Relaxed structures from a DFT study of interstitial H in amorphous In2O3

They can include metastable forms and reference structures, such as a clean host or a free molecule. Learned potentials proposed many of the starting structures, and made any amorphous part.

A periodic cell (72 In and 108 O atoms), relaxed in r2SCAN:
180
Lattice="13.4625 0 0 0 13.4625 0 0 0 13.4625" pbc="T T T"
In 5.269 3.308 0.1
O 9.369 4.727 0.226
O 11.779 6.923 0.183
O 7.252 7.243 0.318
O 12.422 9.609 0.342
In 4.9 10.306 0.44
O 1.084 7.283 0.646
In 7.093 13.338 0.6
O 5.528 1.209 0.744
O 2.831 10.614 0.736
In 5.256 6.908 0.801
In 12.469 0.033 0.885
O 8.378 1.542 1.136
O 11.073 1.673 1.071
O 12.217 4.311 1.077
In 8.172 10.417 1.057
O 0.338 11.904 1.217
In 10.824 8.362 1.31
O 6.754 4.057 1.406
In 8.095 5.797 1.569
O 3.379 6.311 1.588
O 6.101 11.653 1.572
O 3.141 0.201 1.687
O 0.178 1.967 1.793
In 12.975 6.104 1.814
In 2.635 8.417 1.771
O 8.572 12.318 1.755
O 3.622 3.037 1.937
O 4.787 8.907 2.164
In 9.779 0.385 2.383
In 12.827 10.239 2.411
In 2.197 11.806 2.373
O 9.611 7.09 2.502
In 7.946 2.884 2.692
In 11.868 2.887 2.701
O 6.25 6.371 2.744
O 10.656 9.993 2.744
In 4.895 1.367 2.772
In 1.961 1.735 2.797
In 2.982 4.782 2.94
O 12.591 7.944 2.856
O 1.335 9.749 2.875
O 11.587 12.953 2.885
O 7.773 9.715 2.978
O 1.068 5.688 3.126
O 9.828 2.174 3.539
In 6.279 8.284 3.536
O 8.389 4.781 3.56
In 6.909 11.691 3.629
O 1.348 13.342 3.635
O 11.968 4.811 3.664
O 6.351 0.236 3.779
O 6.246 2.845 3.916
O 3.604 11.521 3.874
O 2.762 7.944 4.061
In 9.475 8.588 4.098
O 1.888 3.374 4.291
In 0.671 7.87 4.282
O 3.58 1.331 4.428
In 6.36 4.968 4.397
In 10.144 5.46 4.388
In 10.688 11.481 4.416
O 12.499 2.002 4.543
O 12.827 11.174 4.459
O 8.768 12.378 4.547
O 4.257 4.98 4.554
In 12.998 13.408 4.621
In 0.263 4.574 4.846
In 3.819 9.679 4.801
O 7.761 7.759 4.968
O 5.896 10.558 5.163
In 2.905 12.948 5.19
O 10.631 7.178 5.297
O 5.086 7.982 5.326
In 6.625 1.492 5.505
O 10.132 9.905 5.641
In 10.729 1.931 5.717
O 1.203 6.323 5.712
In 3.472 6.587 5.693
In 3.244 2.963 5.902
O 11.191 13.153 5.873
O 10.31 4.051 6.025
O 13.249 8.704 6.104
O 8.636 1.646 6.25
O 1.005 12.781 6.238
O 2.406 10.215 6.265
In 0.348 10.737 6.328
O 6.884 4.351 6.379
In 6.826 8.797 6.501
In 8.717 12.812 6.595
O 13.133 4.079 6.715
O 5.03 2.173 6.763
In 11.177 8.514 6.776
O 6.674 13.32 6.904
O 3.928 12.765 7.048
O 3.789 4.772 7.112
O 1.981 1.935 7.229
In 5.737 11.46 7.221
In 8.643 3.772 7.296
O 7.73 10.654 7.328
O 2.969 7.49 7.521
In 11.528 4.992 7.631
In 0.725 7.25 7.578
O 11.607 1.744 7.704
O 5.051 9.578 7.748
In 5.519 3.88 8.017
In 2.03 13.362 8.046
In 0.164 2.577 8.127
O 12.115 6.992 8.051
O 6.985 7.592 8.149
O 12.631 11.122 8.074
In 11.712 13.103 8.142
O 9.6 5.493 8.225
In 2.976 9.596 8.201
In 5.184 0.611 8.348
O 9.711 12.441 8.327
O 10.078 8.756 8.573
O 1.131 5.553 8.798
O 0.206 0.393 8.908
In 3.134 5.825 8.867
O 1.145 8.808 8.921
O 9.066 2.778 9.046
In 9.066 10.517 9.001
O 2.087 11.45 9.117
O 6.01 2.176 9.297
O 12.225 3.918 9.327
O 6.927 4.756 9.368
In 8.211 6.461 9.354
O 5.576 12.19 9.452
O 3.413 0.605 9.587
In 5.766 8.558 9.556
O 4.114 4.215 9.847
In 0.172 10.361 9.841
In 11.217 7.596 9.908
In 10.863 2.484 10.017
O 1.097 2.805 10.116
O 4.316 7.011 10.13
O 11.397 0.476 10.327
O 4.074 9.794 10.28
O 7.442 9.761 10.283
In 3.101 2.498 10.48
In 7.56 2.795 10.461
In 3.631 11.974 10.482
In 0.369 4.838 10.578
In 0.056 0.23 10.936
O 6.822 7.129 10.899
O 9.848 11.19 10.863
In 5.583 5.378 11.035
O 12.165 9.102 10.978
O 12.381 6.279 11.138
O 9.572 6.915 11.103
In 6.629 11.441 11.239
In 3.037 8.312 11.335
O 1.707 6.699 11.449
O 13.116 11.674 11.423
O 9.16 1.789 11.531
In 9.789 13.18 11.536
O 1.333 9.485 11.742
O 2.206 12.82 11.917
O 11.358 3.451 11.992
O 6.585 3.739 11.971
In 8.028 8.313 12.113
O 7.759 12.884 12.153
In 11.267 10.601 12.301
O 4.832 12.029 12.332
O 3.807 2.199 12.368
In 10.841 5.514 12.428
In 13.39 7.918 12.402
O 1.119 4.283 12.541
O 13.417 1.039 12.75
O 4.511 5.304 12.896
O 6.81 9.981 12.928
In 1.211 11.191 12.885
In 3.729 0.294 13.166
In 2.405 5.769 13.192
O 4.037 8.334 13.184
O 10.929 12.514 13.206
In 9.702 2.714 13.308
In 13.192 2.983 13.31
O 9.542 9.326 13.326

A periodic cell (1 H, 72 In and 108 O atoms, charge +1), relaxed in r2SCAN:
181
Lattice="13.4625 0 0 0 13.4625 0 0 0 13.4625" pbc="T T T"
In 5.366 3.242 0.116
O 4.081 8.294 0.082
O 11.723 6.854 0.216
O 7.299 6.997 0.193
In 0.719 2.947 0.251
O 12.458 9.51 0.3
In 6.868 13.381 0.438
O 2.957 10.898 0.588
O 12.525 4.215 0.734
O 9.593 4.499 0.675
O 1.101 7.196 0.672
In 12.433 0.118 0.844
In 4.932 10.301 0.767
O 10.858 1.637 0.873
In 5.359 6.662 0.86
In 8.403 10.637 0.851
O 5.339 1.297 0.99
O 8.127 1.552 1.112
O 0.266 11.915 1.168
In 10.792 8.358 1.26
O 2.502 3.26 1.49
O 6.619 4.199 1.469
O 2.925 0.218 1.613
In 8.201 5.787 1.617
O 3.43 6.226 1.632
In 12.941 6.076 1.769
O 5.746 11.997 1.768
O 0.017 1.8 1.938
In 2.648 8.262 1.887
O 8.346 12.391 1.908
In 9.683 0.424 2.248
In 2.102 11.792 2.336
In 11.657 2.914 2.413
In 12.857 10.184 2.357
O 9.622 7.136 2.534
O 4.596 9.196 2.597
In 7.821 2.898 2.695
O 1.426 9.794 2.724
O 10.651 10.037 2.656
In 4.741 0.199 2.802
O 6.282 6.489 2.795
O 12.6 7.977 2.824
O 7.764 9.772 2.79
In 1.939 1.714 2.892
In 2.788 4.753 2.937
O 11.5 13.051 2.882
O 0.917 5.637 3.154
O 9.768 2.191 3.437
O 11.847 4.792 3.412
O 8.344 4.817 3.584
In 6.327 8.391 3.57
In 7.096 11.654 3.649
O 1.306 13.324 3.68
O 3.625 11.763 3.82
O 6.413 0.139 3.971
O 6.294 2.935 4.047
O 2.619 7.906 4.09
In 9.529 8.653 4.08
O 3.621 1.288 4.332
O 1.855 3.329 4.346
In 10.12 5.492 4.349
In 0.543 7.681 4.317
In 6.321 5.003 4.417
O 12.859 11.19 4.353
In 10.734 11.53 4.372
In 12.939 0.069 4.527
O 12.451 2.187 4.47
O 4.172 4.905 4.509
In 3.822 9.754 4.635
O 8.833 12.342 4.667
In 0.057 4.331 4.768
O 7.802 7.942 5.001
O 5.904 10.589 5.186
O 10.687 7.182 5.275
O 5.043 8.014 5.34
In 2.791 13.007 5.271
In 6.564 1.522 5.504
In 10.687 1.963 5.624
In 3.439 6.575 5.614
O 10.249 9.929 5.607
O 1.062 6.129 5.651
O 11.28 13.219 5.837
In 3.286 2.997 5.875
O 10.299 4.077 5.984
O 13.256 8.674 6.135
O 8.631 1.682 6.179
O 2.437 10.304 6.164
In 0.339 10.737 6.21
O 0.928 12.792 6.297
O 6.868 4.58 6.46
In 6.76 8.876 6.528
In 8.691 12.872 6.656
O 5.055 2.305 6.824
O 13.122 4.087 6.751
In 11.164 8.505 6.805
O 6.68 13.445 7.007
O 1.988 1.865 7.109
O 3.922 12.842 7.054
In 8.595 3.729 7.232
O 3.756 4.911 7.166
In 5.73 11.569 7.227
O 2.734 7.537 7.31
O 7.711 10.708 7.401
In 0.601 7.066 7.451
In 11.482 4.945 7.649
O 11.56 1.759 7.697
O 5.027 9.731 7.859
In 5.489 4.083 8.035
In 0.209 2.541 8.074
O 12.047 6.932 8.096
In 2.964 9.496 8.073
O 12.728 11.101 8.052
In 11.769 13.083 8.051
In 2.017 13.311 8.094
O 6.918 7.669 8.187
O 9.561 5.322 8.305
O 9.795 12.437 8.293
In 5.151 0.71 8.37
O 10.105 8.751 8.588
O 0.18 0.382 8.928
O 8.849 2.502 8.913
O 1.184 5.716 8.925
In 3.168 6.136 8.918
O 1.004 8.681 8.983
In 9.107 10.524 9.023
O 2.231 11.287 9.143
O 12.266 3.841 9.33
In 8.187 6.505 9.289
O 6.985 4.729 9.432
O 5.64 12.309 9.449
O 5.57 2.371 9.519
O 3.362 0.64 9.563
In 5.803 8.773 9.616
O 3.836 7.978 9.711
H 1.24 8.109 9.739
In 10.739 2.469 9.772
In 0.208 10.464 9.857
O 1.286 2.842 9.957
O 4.166 4.631 9.96
In 11.191 7.546 10.006
O 11.345 0.596 10.448
In 7.454 2.645 10.402
In 3.32 2.651 10.372
O 7.544 9.779 10.412
In 0.367 4.742 10.52
In 3.76 12.117 10.503
O 10.083 11.205 10.757
O 6.522 7.201 10.914
In 13.433 0.407 10.968
O 9.373 7.079 10.955
O 12.281 9.057 10.958
O 4.628 10.203 11.059
In 5.824 5.273 11.176
O 12.407 6.184 11.229
In 6.527 11.337 11.409
O 13.145 11.793 11.411
O 1.904 6.988 11.507
O 8.572 1.335 11.64
O 10.425 3.529 11.601
In 3.244 8.657 11.633
In 9.79 13.092 11.594
O 1.397 9.636 11.703
O 2.316 12.898 11.861
O 6.849 3.651 12.101
In 7.964 8.281 12.114
O 3.861 2.347 12.329
O 1.348 4.324 12.335
In 11.361 10.565 12.273
In 0.011 7.917 12.419
O 5.243 12.732 12.374
O 8.048 12.204 12.608
In 11.134 5.117 12.702
O 0.133 1.159 12.811
In 1.266 11.353 12.845
O 4.595 5.249 12.898
In 9.28 2.656 13.143
In 2.509 5.817 13.135
In 3.68 0.453 13.152
O 9.582 9.306 13.23
O 6.72 9.898 13.193
O 10.948 12.424 13.265

A periodic cell (1 H, 72 In and 108 O atoms, charge +1), relaxed in HSE06:
181
Lattice="13.4625 0 0 0 13.4625 0 0 0 13.4625" pbc="T T T"
In 5.385 3.243 0.086
O 4.058 8.311 0.108
O 7.279 7.016 0.196
In 0.689 2.946 0.258
O 11.723 6.846 0.251
O 12.425 9.5 0.303
In 6.872 13.386 0.443
O 9.565 4.507 0.631
O 3.022 11.035 0.554
O 1.089 7.174 0.688
In 12.443 0.108 0.842
O 12.52 4.213 0.788
In 4.924 10.303 0.818
O 10.879 1.627 0.904
In 5.345 6.663 0.852
In 8.355 10.636 0.852
O 5.359 1.312 0.988
O 8.151 1.549 1.093
O 0.276 11.912 1.143
In 10.765 8.369 1.237
O 6.629 4.194 1.448
O 2.446 3.276 1.508
O 2.946 0.252 1.62
In 8.198 5.797 1.597
O 3.423 6.209 1.628
In 12.942 6.083 1.798
O 5.751 12.017 1.774
O 0.017 1.78 1.937
In 2.639 8.223 1.908
O 8.356 12.39 1.909
In 9.689 0.418 2.252
In 2.112 11.815 2.315
In 12.875 10.152 2.353
In 11.678 2.883 2.46
O 9.604 7.158 2.504
O 4.586 9.187 2.617
O 1.457 9.812 2.624
In 7.847 2.909 2.656
O 10.67 10.004 2.671
In 4.753 0.223 2.798
O 6.273 6.484 2.787
O 7.715 9.79 2.772
In 1.934 1.717 2.892
In 2.77 4.754 2.945
O 12.635 7.973 2.855
O 11.492 13.027 2.88
O 0.907 5.63 3.185
O 9.761 2.182 3.427
O 11.85 4.764 3.451
O 8.351 4.827 3.561
In 6.323 8.379 3.566
In 7.098 11.654 3.66
O 1.302 13.327 3.667
O 3.599 11.751 3.823
O 6.386 0.115 4.003
O 6.339 2.908 4.023
O 2.591 7.913 4.101
In 9.542 8.623 4.076
O 3.605 1.287 4.319
O 12.871 11.168 4.347
O 1.855 3.329 4.361
In 6.312 4.963 4.381
In 10.119 5.44 4.373
In 0.534 7.653 4.356
In 10.741 11.505 4.371
In 12.937 0.044 4.504
O 12.436 2.153 4.478
O 4.172 4.934 4.489
In 3.822 9.762 4.642
O 8.838 12.302 4.69
In 0.065 4.329 4.796
O 7.793 8.004 4.995
O 5.893 10.608 5.212
O 10.649 7.146 5.279
O 5.033 8.033 5.335
In 2.794 13.011 5.256
In 6.593 1.518 5.502
In 3.449 6.587 5.613
O 10.275 9.893 5.584
In 10.696 1.93 5.658
O 1.051 6.123 5.684
O 11.31 13.198 5.826
In 3.268 2.972 5.885
O 10.3 4.043 6
O 8.644 1.66 6.201
O 13.248 8.665 6.154
O 2.426 10.261 6.17
In 0.346 10.73 6.208
O 0.954 12.775 6.286
O 6.871 4.538 6.427
In 6.75 8.908 6.523
In 8.663 12.822 6.671
O 5.051 2.298 6.79
O 13.099 4.074 6.761
In 11.156 8.472 6.794
O 3.907 12.848 7.042
O 6.673 13.444 7.008
O 1.965 1.862 7.105
In 8.597 3.732 7.23
O 3.768 4.904 7.157
In 5.711 11.579 7.242
O 2.742 7.524 7.315
O 7.703 10.731 7.423
In 0.6 7.075 7.472
O 11.575 1.732 7.707
In 11.471 4.94 7.665
O 5.021 9.738 7.871
In 5.493 4.067 8.006
In 11.783 13.069 8.027
In 0.206 2.54 8.085
O 12.044 6.92 8.105
In 2.969 9.487 8.071
O 12.778 11.126 8.058
In 2.005 13.314 8.087
O 6.948 7.725 8.188
In 5.136 0.716 8.349
O 9.541 5.359 8.252
O 9.82 12.408 8.267
O 10.165 8.798 8.587
O 0.184 0.391 8.95
O 8.875 2.571 8.94
In 3.174 6.123 8.904
O 1.187 5.77 8.966
O 1.027 8.69 8.993
In 9.109 10.52 9.035
O 2.241 11.286 9.138
O 12.254 3.84 9.33
In 8.17 6.505 9.269
O 6.957 4.755 9.399
O 5.611 12.324 9.43
O 3.357 0.665 9.537
O 5.602 2.369 9.472
In 5.8 8.777 9.617
O 3.845 7.956 9.726
H 1.262 8.108 9.736
In 10.75 2.461 9.795
O 1.304 2.907 9.924
O 4.152 4.616 9.949
In 0.231 10.463 9.859
In 11.194 7.565 10.012
In 3.307 2.648 10.379
In 7.449 2.645 10.394
O 7.524 9.797 10.425
O 11.322 0.588 10.455
In 0.351 4.755 10.519
In 3.757 12.128 10.478
O 10.074 11.202 10.77
O 9.351 7.127 10.904
O 6.512 7.201 10.909
In 13.376 0.379 10.977
O 12.299 9.058 10.969
O 4.613 10.213 11.045
In 5.793 5.283 11.146
O 12.392 6.191 11.245
In 6.501 11.33 11.436
O 13.167 11.778 11.406
O 8.609 1.364 11.622
O 10.526 3.498 11.643
O 1.903 7.012 11.551
In 3.251 8.662 11.641
In 9.773 13.082 11.598
O 1.413 9.645 11.733
O 2.346 12.91 11.848
O 6.803 3.666 12.047
In 7.949 8.28 12.105
O 3.866 2.338 12.326
In 11.373 10.574 12.267
O 1.297 4.339 12.353
In 0.02 7.922 12.437
O 5.282 12.787 12.351
O 8.037 12.211 12.611
In 11.168 5.105 12.742
O 0.117 1.164 12.798
In 1.306 11.377 12.835
O 4.586 5.26 12.89
In 9.352 2.63 13.149
In 2.494 5.806 13.139
In 3.702 0.439 13.154
O 9.543 9.317 13.236
O 6.681 9.913 13.2
O 10.976 12.439 13.23

A periodic cell (1 H, 72 In and 108 O atoms, charge +1), relaxed in r2SCAN:
181
Lattice="13.4625 0 0 0 13.4625 0 0 0 13.4625" pbc="T T T"
In 5.364 3.196 0.14
O 4.026 8.321 0.073
O 11.726 6.832 0.246
O 7.286 6.987 0.181
In 0.711 2.916 0.271
O 12.438 9.49 0.296
O 3.014 11.137 0.487
In 6.892 13.373 0.472
O 9.584 4.495 0.689
O 1.086 7.147 0.684
In 12.39 0.112 0.845
O 12.538 4.207 0.782
In 5.34 6.684 0.83
In 4.89 10.31 0.755
In 8.378 10.627 0.834
O 10.837 1.63 0.914
O 5.335 1.237 0.969
O 0.237 11.921 1.144
O 8.119 1.551 1.155
In 10.781 8.353 1.246
O 2.48 3.281 1.525
O 6.624 4.17 1.468
O 2.899 0.286 1.63
In 8.183 5.782 1.619
O 3.435 6.212 1.628
In 12.953 6.076 1.81
O 5.755 11.985 1.756
In 2.607 8.204 1.905
O 8.363 12.378 1.899
O 0.016 1.777 1.95
In 9.662 0.436 2.317
In 12.863 10.172 2.347
In 2.085 11.842 2.29
In 11.673 2.907 2.442
O 9.62 7.128 2.526
O 4.579 9.178 2.565
O 1.464 9.834 2.597
In 7.814 2.909 2.731
O 10.652 10.018 2.66
In 4.718 0.184 2.811
O 6.275 6.484 2.758
O 12.63 7.989 2.844
O 7.763 9.768 2.782
In 1.918 1.723 2.943
O 11.483 13.047 2.894
In 2.804 4.76 2.967
O 0.936 5.676 3.232
O 11.869 4.796 3.444
O 9.773 2.224 3.47
In 6.326 8.385 3.527
O 8.333 4.834 3.601
In 7.096 11.661 3.636
O 1.285 13.306 3.69
O 3.646 11.785 3.75
O 6.439 0.174 3.919
O 6.27 2.971 4.069
O 2.577 7.946 4.114
In 9.522 8.639 4.073
In 10.122 5.495 4.346
O 3.601 1.253 4.368
O 1.874 3.35 4.381
In 6.32 5.042 4.446
In 0.503 7.68 4.394
O 12.835 11.193 4.352
In 10.714 11.513 4.361
In 12.915 0.06 4.549
O 12.474 2.182 4.471
O 4.179 4.977 4.524
In 3.82 9.768 4.564
O 8.828 12.366 4.644
In 0.092 4.379 4.811
O 7.789 7.873 4.961
O 5.902 10.582 5.144
O 10.699 7.188 5.265
O 5.03 8.015 5.294
In 2.763 12.917 5.272
In 6.545 1.522 5.489
O 10.202 9.925 5.61
In 10.738 2.036 5.655
In 3.402 6.6 5.661
O 1.08 6.205 5.786
In 3.297 2.963 5.901
O 11.21 13.247 5.854
O 10.309 4.123 6.009
O 2.385 10.425 6.007
O 13.209 8.72 6.136
O 8.633 1.756 6.154
In 0.244 10.779 6.25
O 0.886 12.82 6.31
O 6.875 4.601 6.49
In 6.725 8.776 6.487
In 8.807 13.07 6.591
O 13.089 4.042 6.744
O 5.074 2.273 6.835
In 11.135 8.501 6.813
O 3.947 12.819 7.034
O 6.733 13.408 6.965
O 1.987 1.881 7.133
O 3.76 4.834 7.166
In 5.766 11.538 7.168
In 8.615 3.777 7.265
O 2.898 7.551 7.44
O 7.585 10.48 7.495
In 0.655 7.247 7.599
O 11.552 1.769 7.714
In 11.521 4.989 7.671
O 4.894 9.741 7.818
In 2.84 9.681 7.929
In 0.22 2.558 8.108
In 5.513 4.037 8.055
O 12.066 6.971 8.123
O 12.634 11.158 8.071
In 11.728 13.113 8.144
In 2.025 13.365 8.089
O 6.803 7.6 8.183
O 9.586 5.379 8.318
O 9.719 12.434 8.273
In 5.201 0.662 8.36
O 10.049 8.714 8.584
O 1.111 8.911 8.793
O 0.192 0.439 8.937
O 8.909 2.504 8.906
O 1.152 5.676 8.893
In 3.139 5.996 8.895
In 9.094 10.517 8.99
O 2.223 11.427 9.135
O 12.277 3.857 9.345
In 8.153 6.516 9.279
O 7.036 4.684 9.445
O 5.666 12.256 9.435
O 3.415 0.659 9.547
O 5.659 2.311 9.504
In 5.841 8.932 9.501
In 10.782 2.465 9.803
In 0.191 10.4 9.829
O 1.316 2.876 9.965
O 4.22 4.549 9.962
O 4.158 7.542 9.993
In 11.152 7.52 10.014
O 11.36 0.541 10.392
In 3.332 2.617 10.396
In 7.511 2.58 10.396
O 7.544 9.767 10.437
In 0.379 4.76 10.545
H 4.94 7.18 10.501
In 3.75 12.135 10.493
O 10.058 11.178 10.74
O 6.478 7.149 10.915
O 4.554 10.117 10.92
In 0.032 0.357 10.975
O 9.325 7.08 10.95
O 12.258 9.02 10.952
In 5.902 5.153 11.21
O 12.384 6.164 11.25
In 6.508 11.336 11.4
O 13.121 11.747 11.372
O 1.902 6.929 11.537
O 10.449 3.497 11.638
In 3.167 8.631 11.611
In 9.801 13.064 11.578
O 8.616 1.306 11.654
O 1.358 9.608 11.753
O 2.22 12.957 11.806
O 6.896 3.546 12.134
In 7.93 8.271 12.105
In 11.354 10.536 12.251
O 5.143 12.666 12.291
O 3.859 2.308 12.356
O 1.337 4.289 12.357
In 0.006 7.877 12.402
O 8.013 12.206 12.604
In 11.153 5.085 12.745
O 0.039 1.177 12.799
In 1.233 11.361 12.82
O 4.619 5.218 12.897
In 3.641 0.391 13.158
In 9.267 2.644 13.172
In 2.511 5.765 13.153
O 9.555 9.293 13.223
O 6.677 9.894 13.173
O 10.939 12.395 13.242

A periodic cell (1 H, 72 In and 108 O atoms, charge +1), relaxed in HSE06:
181
Lattice="13.4625 0 0 0 13.4625 0 0 0 13.4625" pbc="T T T"
In 5.386 3.191 0.108
O 4.021 8.326 0.09
O 7.267 7.011 0.182
In 0.677 2.923 0.283
O 11.731 6.834 0.285
O 12.401 9.489 0.3
O 3.026 11.161 0.495
In 6.915 13.386 0.51
O 9.556 4.51 0.639
O 1.075 7.148 0.711
In 12.4 0.103 0.846
O 12.534 4.215 0.848
In 5.329 6.67 0.818
In 4.878 10.31 0.783
In 8.319 10.627 0.833
O 5.35 1.236 0.948
O 10.867 1.626 0.956
O 8.155 1.558 1.139
O 0.238 11.912 1.129
In 10.743 8.371 1.214
O 6.632 4.167 1.443
O 2.431 3.29 1.545
O 2.913 0.292 1.627
In 8.182 5.797 1.598
O 3.426 6.203 1.62
O 5.756 11.997 1.745
In 12.954 6.095 1.849
In 2.607 8.197 1.911
O 8.375 12.382 1.897
O 0.02 1.761 1.954
In 9.674 0.434 2.33
In 2.076 11.847 2.286
In 12.865 10.141 2.35
In 11.705 2.879 2.504
O 9.603 7.153 2.49
O 4.577 9.181 2.578
O 1.464 9.837 2.557
In 7.845 2.929 2.693
O 6.275 6.479 2.746
O 10.666 9.987 2.675
In 4.715 0.178 2.802
O 7.711 9.792 2.756
In 1.915 1.722 2.942
O 12.654 7.986 2.891
O 11.475 13.021 2.895
In 2.794 4.763 2.97
O 0.939 5.678 3.257
O 9.766 2.22 3.464
O 11.883 4.772 3.495
In 6.325 8.374 3.516
O 8.345 4.849 3.578
In 7.096 11.658 3.651
O 3.626 11.782 3.748
O 1.28 13.306 3.681
O 6.414 0.152 3.929
O 6.322 2.947 4.045
O 2.58 7.957 4.114
In 9.547 8.602 4.07
O 3.582 1.249 4.348
O 1.878 3.354 4.396
In 6.316 5.004 4.412
In 10.127 5.436 4.379
In 0.526 7.693 4.421
O 12.838 11.179 4.357
In 10.717 11.489 4.365
In 12.912 0.029 4.541
O 12.456 2.133 4.488
O 4.191 5.023 4.492
In 3.833 9.78 4.569
O 8.831 12.33 4.662
In 0.121 4.412 4.847
O 7.785 7.939 4.949
O 5.89 10.609 5.166
O 10.657 7.145 5.279
O 5.036 8.043 5.29
In 2.765 12.923 5.261
In 6.573 1.514 5.479
In 3.424 6.622 5.648
O 10.231 9.887 5.585
In 10.749 1.995 5.696
O 1.085 6.222 5.806
In 3.273 2.928 5.914
O 11.228 13.224 5.856
O 10.311 4.08 6.03
O 2.382 10.388 6.009
O 8.648 1.718 6.181
O 13.206 8.719 6.152
In 0.253 10.775 6.253
O 0.912 12.805 6.301
O 6.882 4.553 6.458
In 6.731 8.818 6.48
In 8.785 13.027 6.603
O 5.066 2.254 6.79
O 13.079 4.047 6.756
In 11.136 8.472 6.802
O 3.93 12.825 7.025
O 6.725 13.404 6.956
O 1.964 1.876 7.141
O 3.776 4.811 7.143
In 5.754 11.545 7.189
In 8.619 3.779 7.269
O 2.911 7.537 7.435
O 7.595 10.516 7.489
In 0.659 7.255 7.617
O 11.579 1.746 7.728
In 11.508 4.987 7.686
O 4.896 9.745 7.828
In 2.851 9.677 7.924
In 5.521 4.002 8.022
In 0.211 2.557 8.116
O 12.067 6.961 8.133
O 12.685 11.188 8.081
In 11.739 13.105 8.144
In 2.015 13.362 8.089
O 6.837 7.656 8.18
In 5.187 0.66 8.339
O 9.565 5.421 8.263
O 9.738 12.417 8.262
O 10.119 8.774 8.581
O 1.126 8.925 8.781
O 8.957 2.582 8.94
O 1.167 5.726 8.936
In 3.154 5.967 8.858
O 0.206 0.448 8.967
In 9.088 10.517 8.998
O 2.237 11.431 9.131
O 12.264 3.865 9.343
In 8.133 6.511 9.264
O 5.732 2.297 9.43
O 7.007 4.707 9.412
O 5.64 12.261 9.413
O 3.414 0.685 9.533
In 5.824 8.924 9.507
In 10.809 2.455 9.839
In 0.211 10.396 9.831
O 1.309 2.933 9.945
O 4.204 4.507 9.933
O 4.138 7.514 9.998
In 11.154 7.546 10.017
O 11.356 0.524 10.389
In 3.287 2.613 10.408
In 7.524 2.583 10.387
O 7.512 9.782 10.439
In 0.357 4.781 10.546
H 4.927 7.174 10.498
In 3.743 12.146 10.483
O 10.03 11.177 10.759
O 6.458 7.139 10.907
O 9.301 7.131 10.9
O 4.536 10.099 10.899
In 0.004 0.327 10.993
O 12.27 9.024 10.965
In 5.859 5.147 11.171
O 12.368 6.179 11.269
In 6.476 11.335 11.409
O 13.134 11.727 11.372
O 8.682 1.351 11.633
O 1.889 6.954 11.591
In 3.169 8.627 11.625
In 9.786 13.06 11.575
O 10.576 3.465 11.691
O 1.369 9.614 11.771
O 2.212 12.965 11.807
O 6.846 3.553 12.074
In 7.906 8.273 12.09
In 11.362 10.554 12.242
O 5.087 12.661 12.228
O 3.857 2.301 12.349
O 1.285 4.309 12.378
In 0.009 7.886 12.425
O 7.969 12.245 12.594
O 0.023 1.186 12.796
In 11.191 5.084 12.79
In 1.256 11.367 12.819
O 4.604 5.218 12.884
In 3.645 0.387 13.153
In 9.363 2.62 13.184
In 2.49 5.76 13.166
O 9.508 9.312 13.224
O 6.641 9.915 13.164
O 10.958 12.417 13.21
